Relaxed point defects in AuAlTe2 (Ibam)

Each is one defect in a periodic cell, named by the atoms that it adds and removes. Nearby atoms may have rearranged, and its site needn't be the most stable one. Unless it was free, the lattice is the bulk crystal's, which may come from another functional.

One interstitial H atom (Al2Au2HTe4), relaxed in r2SCAN+rVV10 with the lattice free:
9
Lattice="0 0 6.5356 3.6838 -4.7876 -3.2678 3.684 4.7874 3.2678" pbc="T T T"
Te 2.08 -1.398 0.132
Au 7.237 0.066 0.27
Al 3.553 0.067 1.735
Au 7.237 0.066 3.199
Te 5.026 -1.398 3.337
Te 2.08 1.531 3.337
Al 3.553 0.067 5.002
H 7.237 0.066 5.002
Te 5.026 1.531 6.668
